Relaxed structures from a DFT study of these cases:
- the reaction Ga(acnac)* + F* + Hacnac(g) → Ga(acnac)2* + HF(g) (acnac = 4-iminopent-2-en-2-olate) at a top Ga atom (originally bonded to 3 F and 2 O) on fluorinated β-Ga2O3(010), with 11.6 F per nm²
- the reaction Ga(acnac)2* + F* → Ga vacancy + GaF(acnac)2(g) (acnac = 4-iminopent-2-en-2-olate) at a top Ga atom (originally bonded to 3 F and 2 O) on fluorinated β-Ga2O3(010), with 11.6 F per nm²
- the reaction Ga* + 3 F* → Ga vacancy + GaF3(g) at a top Ga atom (originally bonded to 3 F and 2 O) on fluorinated β-Ga2O3(010), with 11.6 F per nm²
- the reaction Ga* + 3 F* + 2 Hacnac(g) → Ga vacancy + GaF(acnac)2(g) + 2 HF(g) (acnac = 4-iminopent-2-en-2-olate) at a top Ga atom (originally bonded to 3 F and 2 O) on fluorinated β-Ga2O3(010), with 11.6 F per nm²
- the vacancy left by removing a top Ga atom (originally bonded to 3 F and 2 O) and 3 F on fluorinated β-Ga2O3(010), with 11.6 F per nm²
- a top Ga atom (originally bonded to 3 F and 2 O) carrying 1 acnac (the surface has 1 F fewer; acnac = 4-iminopent-2-en-2-olate) on fluorinated β-Ga2O3(010), with 11.6 F per nm²
- a top Ga atom (originally bonded to 3 F and 2 O) carrying 2 acnac (the surface has 2 F fewer; acnac = 4-iminopent-2-en-2-olate) on fluorinated β-Ga2O3(010), with 11.6 F per nm²

They can include metastable forms and reference structures, such as a clean host or a free molecule. Learned potentials proposed many of the starting structures, and made any amorphous part.

A slab (C10F30Ga48H16N2O58), relaxed in r2SCAN+rVV10 with the first 48 atoms held:
164
Lattice="11.595 0 0 -2.9132 11.8541 0 0 0 30" pbc="T T F"
F 0.421 1.846 6.002
F 6.207 1.847 6.006
F 2.45 10.017 6.001
F 8.243 10.016 6
F 1.438 5.93 6.186
F 7.235 5.929 6.186
F 4.337 5.929 6.371
F 10.134 5.93 6.371
Ga 0.072 5.023 7.224
Ga 5.868 5.022 7.224
Ga 2.802 6.839 7.224
Ga 8.6 6.838 7.224
F 1.545 0.019 7.572
F 7.342 0.02 7.572
Ga 1.18 1.976 7.566
Ga 6.975 1.976 7.567
O 1.456 3.825 7.609
F 4.438 3.794 7.647
O 7.253 3.825 7.608
F 10.237 3.793 7.646
O 1.418 8.035 7.608
O 7.216 8.034 7.609
F -1.565 8.067 7.646
F 4.232 8.066 7.645
Ga 1.692 9.885 7.566
Ga 7.489 9.884 7.566
F 1.327 11.842 7.574
F 7.126 11.844 7.573
O 0.003 5.939 8.832
O 2.871 5.923 8.832
O 5.801 5.938 8.832
O 8.669 5.922 8.832
O 2.711 2.022 8.922
O 8.508 2.022 8.923
Ga 2.882 4.02 8.894
Ga 8.68 4.019 8.893
Ga -0.009 7.841 8.893
Ga 5.79 7.84 8.894
O 0.161 9.838 8.921
O 5.959 9.839 8.92
Ga 4.268 1.071 9.055
Ga 10.066 1.071 9.054
O 0.104 1.823 9.086
O 5.9 1.823 9.087
O 2.77 10.037 9.085
O 8.567 10.038 9.085
Ga -1.396 10.79 9.053
Ga 4.402 10.79 9.053
Ga -0.04 4.842 10.311
Ga 5.758 4.836 10.306
Ga 2.907 7.024 10.308
Ga 8.708 7.022 10.31
O 4.154 3.953 10.37
O 9.955 3.953 10.374
O -1.281 7.9 10.371
O 4.512 7.899 10.372
O 1.532 3.836 10.467
O 7.33 3.838 10.464
O 1.338 8.03 10.471
O 7.133 8.018 10.463
O 4.26 0.071 10.597
O 10.057 0.058 10.575
Ga 1.348 1.836 10.566
Ga 7.145 1.836 10.559
Ga 1.535 10.019 10.57
Ga 7.333 10.007 10.56
O -1.396 11.783 10.614
O 4.405 11.78 10.613
O 0.06 5.877 11.838
O 5.855 5.869 11.835
O 2.808 5.993 11.839
O 8.619 5.988 11.838
Ga 2.963 4.069 11.872
Ga 8.766 4.069 11.883
Ga -0.103 7.8 11.884
Ga 5.691 7.785 11.881
O 2.786 2.068 12.009
O 8.584 2.072 11.983
O 0.079 9.798 12.003
O 5.873 9.779 11.99
Ga 10.161 1.084 12.106
O 0.187 1.934 12.09
O 5.986 1.922 12.081
O 2.691 9.938 12.099
O 8.499 9.909 12.072
Ga 4.363 1.078 12.154
Ga -1.496 10.801 12.208
Ga 4.309 10.798 12.205
O 4.2 4.146 13.34
Ga 5.856 4.832 13.345
O 10.005 4.136 13.367
Ga 0.054 4.849 13.354
Ga 2.823 7.015 13.356
Ga 8.637 7.003 13.36
O -1.326 7.745 13.376
O 4.464 7.736 13.386
O 1.618 3.921 13.489
O 7.426 3.923 13.482
O 1.264 7.941 13.494
O 7.06 7.909 13.473
Ga 7.212 9.965 13.542
O 10.094 0.014 13.59
Ga 1.436 1.871 13.595
Ga 7.24 1.868 13.572
Ga 1.413 9.99 13.575
O 4.306 0.049 13.693
O -1.458 11.819 13.767
O 4.325 11.814 13.764
F 5.647 2.29 14.674
F 8.712 9.683 14.73
O 8.645 2.147 14.839
F -0.129 2.246 14.756
Ga 3.099 4.024 14.826
F 0.127 5.896 14.847
F 5.905 5.877 14.849
Ga 5.627 7.849 14.841
O 5.843 9.696 14.847
F 2.902 9.752 14.799
O 2.834 2.181 14.893
Ga 8.896 3.995 14.855
F 2.779 5.973 14.873
F 8.593 5.963 14.874
Ga -0.192 7.885 14.854
O 0.046 9.734 14.876
Ga 10.04 0.959 15.18
Ga 4.232 1.011 15.277
Ga -1.407 10.833 15.432
Ga 4.445 10.834 15.414
F 11.451 0.167 16.083
F 8.784 0.06 16.267
O 5.749 0.38 16.296
F 3.794 4.222 16.441
O 2.833 0.123 16.493
F 9.361 4.122 16.544
F -0.825 7.547 16.466
F 5.145 7.582 16.53
H 7.185 2.731 16.96
H -2.137 8.952 17.014
H 5.44 2.945 17.073
N -1.82 9.912 17.093
H 4.357 9.023 17.189
N 4.136 10.021 17.165
C 6.218 0.939 17.421
C 6.29 2.424 17.512
H 3.179 2.551 17.469
C 2.514 0.523 17.727
C 3.144 1.771 18.229
C -1.786 10.396 18.29
C 4.021 10.603 18.315
C 6.703 0.153 18.424
H 6.417 2.745 18.545
H 4.164 1.56 18.557
C -1.219 11.671 18.559
H 2.598 2.153 19.09
H 8.941 8.619 19.131
H 6.996 0.64 19.345
H 4.46 8.777 19.365
C -2.357 9.62 19.436
H 1.533 0.231 19.544
C 4.185 9.809 19.574
H 8.361 10.148 19.819
H 3.256 9.825 20.149
H 4.953 10.267 20.201
H -1.636 9.553 20.252

A slab (C10F30Ga48H16N2O58), relaxed in r2SCAN+rVV10 with the first 48 atoms held:
164
Lattice="11.595 0 0 -2.9132 11.8541 0 0 0 30" pbc="T T F"
F 0.421 1.846 6.002
F 6.207 1.847 6.006
F 2.45 10.017 6.001
F 8.243 10.016 6
F 1.438 5.93 6.186
F 7.235 5.929 6.186
F 4.337 5.929 6.371
F 10.134 5.93 6.371
Ga 0.072 5.023 7.224
Ga 5.868 5.022 7.224
Ga 2.802 6.839 7.224
Ga 8.6 6.838 7.224
F 1.545 0.019 7.572
F 7.342 0.02 7.572
Ga 1.18 1.976 7.566
Ga 6.975 1.976 7.567
O 1.456 3.825 7.609
F 4.438 3.794 7.647
O 7.253 3.825 7.608
F 10.237 3.793 7.646
O 1.418 8.035 7.608
O 7.216 8.034 7.609
F -1.565 8.067 7.646
F 4.232 8.066 7.645
Ga 1.692 9.885 7.566
Ga 7.489 9.884 7.566
F 1.327 11.842 7.574
F 7.126 11.844 7.573
O 0.003 5.939 8.832
O 2.871 5.923 8.832
O 5.801 5.938 8.832
O 8.669 5.922 8.832
O 2.711 2.022 8.922
O 8.508 2.022 8.923
Ga 2.882 4.02 8.894
Ga 8.68 4.019 8.893
Ga -0.009 7.841 8.893
Ga 5.79 7.84 8.894
O 0.161 9.838 8.921
O 5.959 9.839 8.92
Ga 4.268 1.071 9.055
Ga 10.066 1.071 9.054
O 0.104 1.823 9.086
O 5.9 1.823 9.087
O 2.77 10.037 9.085
O 8.567 10.038 9.085
Ga -1.396 10.79 9.053
Ga 4.402 10.79 9.053
Ga -0.035 4.839 10.306
Ga 5.757 4.834 10.305
Ga 2.905 7.027 10.305
Ga 8.716 7.017 10.317
O 4.154 3.954 10.368
O 9.956 3.959 10.372
O -1.28 7.91 10.376
O 4.514 7.9 10.373
O 1.533 3.83 10.47
O 7.334 3.844 10.464
O 1.338 8.036 10.471
O 7.14 8.012 10.461
O 4.268 0.085 10.622
O 10.06 0.057 10.58
Ga 1.351 1.832 10.573
Ga 7.133 1.85 10.559
Ga 1.521 10.032 10.569
Ga 7.339 10.005 10.558
O -1.396 11.779 10.612
O 4.414 11.796 10.584
O 0.052 5.887 11.825
O 5.878 5.863 11.833
O 2.814 5.988 11.83
Ga 2.973 4.058 11.878
Ga 8.774 4.074 11.883
O 8.634 5.996 11.857
Ga -0.101 7.81 11.892
Ga 5.708 7.772 11.874
O 2.791 2.055 12.013
O 8.587 2.078 11.975
O 0.082 9.81 12.021
O 5.88 9.764 11.979
Ga 10.159 1.077 12.12
O 0.192 1.914 12.102
O 5.97 1.949 12.078
O 8.502 9.895 12.075
O 2.679 9.953 12.095
Ga 4.314 10.775 12.121
Ga 4.368 1.065 12.222
Ga -1.501 10.802 12.206
Ga 0.056 4.846 13.327
Ga 2.833 7.033 13.331
O 4.223 4.145 13.351
O 10.021 4.103 13.354
Ga 5.873 4.845 13.355
Ga 8.648 7.007 13.387
O 4.492 7.704 13.367
O -1.314 7.752 13.409
Ga 7.252 1.893 13.545
O 1.618 3.93 13.464
O 7.441 3.927 13.496
O 1.266 7.943 13.47
O 7.069 7.915 13.501
Ga 7.222 9.948 13.543
Ga 1.448 1.848 13.607
Ga 1.423 10.015 13.597
O 4.34 11.837 13.626
O 7.163 11.846 13.598
O 4.328 0.071 13.81
O -1.47 11.789 13.775
F 5.77 2.151 14.743
F 3.011 9.579 14.707
O 8.654 2.127 14.841
F -0.112 2.167 14.79
O 2.851 2.219 14.846
Ga 3.076 4.052 14.807
F 0.121 5.875 14.828
F 2.756 5.998 14.847
O 5.82 9.701 14.849
F 8.71 9.661 14.757
Ga 8.939 3.968 14.863
F 5.918 5.879 14.868
F 8.62 5.941 14.888
Ga 5.601 7.846 14.859
Ga -0.134 7.863 14.858
O 0.09 9.72 14.919
Ga 9.992 0.911 15.207
Ga 4.43 10.87 15.198
Ga -1.409 10.786 15.442
Ga 4.222 1.07 15.451
F 11.3 0.057 16.145
O 2.987 11.549 16.272
F 5.717 11.852 16.259
F 3.745 4.346 16.435
O 2.547 0.229 16.464
F 9.558 4.103 16.501
F -0.586 7.505 16.532
F 5.101 7.651 16.532
H 0.933 2.43 17.022
N 4.747 1.939 17.112
H 4.599 2.949 17.066
H -1.778 8.812 17.088
N -1.685 9.823 17.135
H 2.904 9.038 17.246
H 2.582 2.799 17.471
H 4.496 9.706 17.538
C 2.912 11.145 17.538
C 1.969 0.706 17.583
C 1.736 2.171 17.722
C 3.441 9.789 17.829
C 5.016 1.473 18.291
C -1.652 10.318 18.328
C 5.333 0.105 18.514
C -1.443 11.716 18.528
H 1.39 2.405 18.727
H 3.373 9.542 18.886
H 4.667 3.392 19.199
H -2.025 8.404 19.23
H 1.091 0.296 19.444
C 5.051 2.408 19.462
C -1.907 9.447 19.517
H 2.423 11.593 19.53
H 6.078 2.512 19.819
H 8.782 9.78 20.029
H -1.084 9.536 20.229
H 4.462 1.996 20.284

A molecule (C10FGaH16N2O2), relaxed in r2SCAN+rVV10:
32
C10FGaH16N2O2
Ga 0.116 0.293 0.606
F 0.413 1.05 2.179
O 0.248 -1.594 1.267
C 1.272 -2.349 1.218
C 1.19 -3.605 2.034
C 2.418 -2.085 0.463
C 2.585 -0.963 -0.356
C 3.836 -0.841 -1.177
N 1.688 0.001 -0.462
H 1.064 -3.335 3.084
H 0.302 -4.168 1.741
H 2.071 -4.234 1.925
H 3.22 -2.807 0.492
H 3.585 -0.847 -2.24
H 4.335 0.107 -0.963
H 4.53 -1.655 -0.981
H 1.949 0.755 -1.083
O -0.081 2.008 -0.409
C -1.171 2.596 -0.707
C -1.03 3.999 -1.22
C -2.439 2.02 -0.6
C -2.681 0.712 -0.165
C -4.094 0.205 -0.138
N -1.728 -0.109 0.238
H -0.362 4.002 -2.083
H -1.984 4.442 -1.497
H -0.556 4.609 -0.448
H -3.291 2.614 -0.896
H -4.777 0.885 -0.642
H -4.155 -0.775 -0.613
H -4.421 0.09 0.898
H -2.052 -1.02 0.535
